Relaxed structures: R-3m KTbS2(10-14) on I-42d SiO2(100)

3 cells of KTbS2(10-14) on 3 of SiO2(100), with [20-2-1] along [011]; the film is strained by +3.8% and −1.5% in the plane and −0.2% along its normal. The learned potential PET-MAD placed the film on the substrate, for up to three pairs of terminations. DFT then relaxed up to 6 Å on each side of the interface, with the rest of the substrate held and the rest of the film rigid, and the same atoms of each slab alone.

The interface (21 K, 96 O, 42 S, 48 Si and 21 Tb atoms), relaxed in r2SCAN+rVV10:
228
Lattice="4.8856 7.2981 0 -9.7713 7.2981 0 0 0 53.76" pbc="T T F"
O -0.798 0.757 7.43
O -5.683 8.055 7.43
O -0.798 8.055 7.43
O 1.068 2.741 8.104
O -3.818 10.039 8.104
O 1.068 10.039 8.104
Si -0.168 1.635 8.489
Si -5.054 8.933 8.489
Si -0.168 8.933 8.489
Si -2.716 3.279 9.068
Si 2.17 3.279 9.068
Si -2.716 10.577 9.068
O -1.26 2.753 9.217
O -6.145 10.051 9.217
O -1.26 10.051 9.217
O 0.542 1.015 9.866
O -3.023 4.591 9.888
O 1.863 4.591 9.888
O -4.343 8.313 9.866
O 0.542 8.313 9.866
O -3.023 11.889 9.888
O -6.028 6.358 10.545
O -1.142 6.358 10.545
O 3.744 6.358 10.545
Si -7.282 5.525 11.097
Si -2.396 5.525 11.097
Si 2.49 5.525 11.097
Si -9.73 7.345 11.052
Si -4.845 7.345 11.052
Si 0.041 7.345 11.052
O -8.48 6.47 11.588
O -3.594 6.47 11.588
O 1.292 6.47 11.588
O -0.528 0.913 12.293
O -1.917 4.554 12.286
O 2.968 4.554 12.286
O -5.414 8.211 12.293
O -0.528 8.211 12.293
O -1.917 11.852 12.286
O -3.664 2.737 12.992
O 1.221 2.737 12.992
O -3.664 10.035 12.992
Si 0 1.825 13.519
Si -2.443 3.649 13.519
Si 2.443 3.649 13.519
Si -4.886 9.123 13.519
Si 0 9.123 13.519
Si -2.443 10.947 13.519
O -1.221 2.737 14.046
O -6.107 10.035 14.046
O -1.221 10.035 14.046
O 0.527 0.912 14.74
O -2.97 4.561 14.74
O 1.916 4.561 14.74
O -4.358 8.21 14.74
O 0.527 8.21 14.74
O -2.97 11.859 14.74
O -6.107 6.386 15.434
O -1.221 6.386 15.434
O 3.664 6.386 15.434
Si 0 0 15.961
Si -7.328 5.474 15.961
Si -2.443 5.474 15.961
Si 2.443 5.474 15.961
Si -4.886 7.298 15.961
Si 0 7.298 15.961
O -8.55 6.386 16.489
O -3.664 6.386 16.489
O 1.221 6.386 16.489
O -0.527 0.912 17.183
O -1.916 4.561 17.183
O 2.97 4.561 17.183
O -5.413 8.21 17.183
O -0.527 8.21 17.183
O -1.916 11.859 17.183
O -3.664 2.737 17.877
O 1.221 2.737 17.877
O -3.664 10.035 17.877
Si 0 1.825 18.404
Si -2.443 3.649 18.404
Si 2.443 3.649 18.404
Si -4.886 9.123 18.404
Si 0 9.123 18.404
Si -2.443 10.947 18.404
O -1.221 2.737 18.931
O -6.107 10.035 18.931
O -1.221 10.035 18.931
O 0.527 0.912 19.626
O -2.97 4.561 19.626
O 1.916 4.561 19.626
O -4.358 8.21 19.626
O 0.527 8.21 19.626
O -2.97 11.859 19.626
O -6.107 6.386 20.32
O -1.221 6.386 20.32
O 3.664 6.386 20.32
Si 0 0 20.847
Si -7.328 5.474 20.847
Si -2.443 5.474 20.847
Si 2.443 5.474 20.847
Si -4.886 7.298 20.847
Si 0 7.298 20.847
O -3.66 6.395 21.378
O 1.232 6.399 21.361
O -3.671 13.669 21.378
O -1.98 4.513 22.045
O -5.429 8.245 22.007
O -1.918 11.755 21.962
O -0.402 0.975 22.075
O 2.869 4.537 22.118
O -0.502 8.132 22.148
O 0.814 10.27 22.73
O -4.033 10.357 22.835
O 0.896 3.095 23.002
Si -2.714 3.683 23.217
Si -2.635 11.069 23.23
Si -0.217 1.973 23.331
Si -5.01 9.146 23.262
Si -0.269 9.222 23.32
Si 2.358 3.668 23.394
O -1.658 2.579 23.695
O -1.655 9.909 23.73
O -6.401 9.768 23.783
O 3.817 6.406 24.174
O -4.298 8.17 24.347
O -2.839 12.245 24.282
O -3.094 4.669 24.43
O 0.242 1.277 24.729
O 2.257 4.49 24.798
O -1.305 6.599 24.835
O 0.241 8.668 24.767
Si 2.677 5.956 25.311
Si -4.967 14.413 25.309
Si -2.256 5.472 25.546
O -5.966 6.519 25.514
Si -7.278 5.546 25.73
O 1.273 6.615 25.706
Si -4.665 7.423 25.731
Si -0.149 7.372 25.666
O -8.485 6.643 25.97
O -3.473 6.378 26.277
O -1.344 4.578 26.48
O 3.675 6.673 26.471
O -2.382 11.785 26.86
S -4.594 8.956 27.205
S -0.746 7.503 27.742
K 2.256 8.038 28.265
K -4.348 12.864 28.335
Tb -0.325 4.29 28.357
S 2.374 4.518 28.366
K -1.059 10.569 28.415
Tb -3.636 6.685 28.639
S 0.195 1.627 28.738
Tb -6.968 9.209 28.651
S -3.068 4.108 28.888
S -6.25 6.534 28.934
S -0.27 4.471 31.247
S -3.451 6.974 31.312
S -6.758 9.327 31.32
K 2.698 5.354 31.408
K -0.481 7.807 31.448
Tb 0.233 1.714 31.517
Tb -2.96 4.124 31.543
Tb -6.254 6.547 31.559
K -3.8 10.294 31.566
S 2.43 8.68 31.677
S -0.833 11.103 31.71
S -4.095 13.556 31.689
S 0.262 1.691 34.286
S -2.995 4.124 34.286
S -6.253 6.557 34.286
K -0.012 5.008 34.458
K -3.269 7.441 34.458
Tb 2.432 8.656 34.458
K -6.526 9.874 34.458
Tb -0.825 11.088 34.458
Tb -4.082 13.521 34.458
S 2.972 5.891 34.629
S -0.285 8.324 34.629
S -3.542 10.757 34.629
S 2.452 8.612 37.225
S -0.805 11.045 37.225
S -4.062 13.478 37.225
K 0.55 2.199 37.397
K -2.707 4.631 37.397
Tb 2.994 5.846 37.397
K -5.964 7.064 37.397
Tb -0.263 8.279 37.397
Tb -3.52 10.711 37.397
S 0.277 5.514 37.568
S -2.981 7.947 37.568
S -6.238 10.38 37.568
S 3.014 5.803 40.164
S -0.243 8.235 40.164
S -3.5 10.668 40.164
K -2.145 1.821 40.336
K -5.402 4.254 40.336
Tb 0.298 5.469 40.336
K -8.659 6.687 40.336
Tb -2.959 7.902 40.336
Tb -6.216 10.334 40.336
S 0.838 2.704 40.507
S -2.419 5.137 40.507
S -5.676 7.57 40.507
S 0.294 5.443 43.105
S -2.963 7.876 43.105
S -6.221 10.308 43.105
S -1.905 2.373 43.344
Tb 0.844 2.715 43.276
S -5.162 4.805 43.344
Tb -2.413 5.148 43.276
K 3.252 6.313 43.276
S -8.419 7.238 43.344
Tb -5.671 7.58 43.276
K -0.005 8.745 43.276
K -3.262 11.178 43.276
Tb -1.97 2.248 45.978
S 0.775 2.597 46.014
Tb -5.227 4.681 45.978
S -2.482 5.03 46.014
Tb -8.484 7.113 45.978
S -5.739 7.463 46.014
K 0.529 5.967 46.331
S 3.523 6.926 46.348
K -2.728 8.4 46.331
S 0.266 9.359 46.348
K -5.985 10.832 46.331
S -2.991 11.792 46.348

The strained slab of R-3m KTbS2(10-14) alone (21 K, 42 S and 21 Tb atoms), relaxed in r2SCAN+rVV10:
84
Lattice="4.8856 7.2981 0 -9.7713 7.2981 0 0 0 32" pbc="T T F"
S 2.481 4.785 7.047
S -0.776 7.218 7.047
K 2.219 8.17 7.036
S -4.033 9.65 7.047
K -1.038 10.603 7.034
K -4.295 13.036 7.034
S 0.331 1.81 7.364
S -2.926 4.242 7.364
Tb -0.179 4.589 7.415
S -6.183 6.675 7.364
Tb -3.436 7.021 7.415
Tb -6.693 9.454 7.415
S -0.244 4.463 10.046
S -3.501 6.896 10.046
S -6.758 9.329 10.046
Tb 0.261 1.682 10.116
Tb -2.996 4.115 10.116
K 2.736 5.4 10.124
Tb -6.253 6.547 10.116
K -0.521 7.831 10.125
K -3.778 10.265 10.123
S 2.435 8.688 10.278
S -0.822 11.121 10.278
S -4.079 13.554 10.278
S 0.27 1.697 12.891
S -2.988 4.129 12.891
S -6.245 6.562 12.891
K -0.004 5.014 13.063
K -3.261 7.446 13.063
Tb 2.44 8.661 13.063
K -6.518 9.879 13.063
Tb -0.817 11.094 13.063
Tb -4.074 13.527 13.063
S 2.98 5.897 13.235
S -0.277 8.33 13.235
S -3.534 10.762 13.235
S 2.46 8.618 15.83
S -0.797 11.05 15.83
S -4.054 13.483 15.83
K 0.558 2.204 16.002
K -2.699 4.637 16.002
Tb 3.002 5.851 16.002
K -5.956 7.069 16.002
Tb -0.256 8.284 16.002
Tb -3.513 10.717 16.002
S 0.284 5.52 16.174
S -2.973 7.952 16.174
S -6.23 10.385 16.174
S 3.022 5.808 18.769
S -0.235 8.241 18.769
S -3.492 10.673 18.769
K -2.137 1.827 18.941
K -5.394 4.26 18.941
Tb 0.306 5.474 18.941
K -8.651 6.692 18.941
Tb -2.951 7.907 18.941
Tb -6.208 10.34 18.941
S 0.846 2.71 19.113
S -2.411 5.143 19.113
S -5.668 7.575 19.113
S 0.301 5.448 21.71
S -2.956 7.881 21.71
S -6.213 10.314 21.71
S -1.897 2.378 21.949
Tb 0.852 2.721 21.882
S -5.154 4.811 21.949
Tb -2.406 5.153 21.882
K 3.26 6.318 21.882
S -8.411 7.243 21.949
Tb -5.663 7.586 21.882
K 0.003 8.751 21.882
K -3.254 11.184 21.882
Tb -1.962 2.254 24.583
S 0.783 2.603 24.619
Tb -5.219 4.686 24.583
S -2.474 5.036 24.619
Tb -8.476 7.119 24.583
S -5.731 7.468 24.619
K 0.537 5.973 24.937
K -2.72 8.405 24.937
K -5.977 10.838 24.937
S 3.531 6.932 24.953
S 0.274 9.364 24.953
S -2.983 11.797 24.953
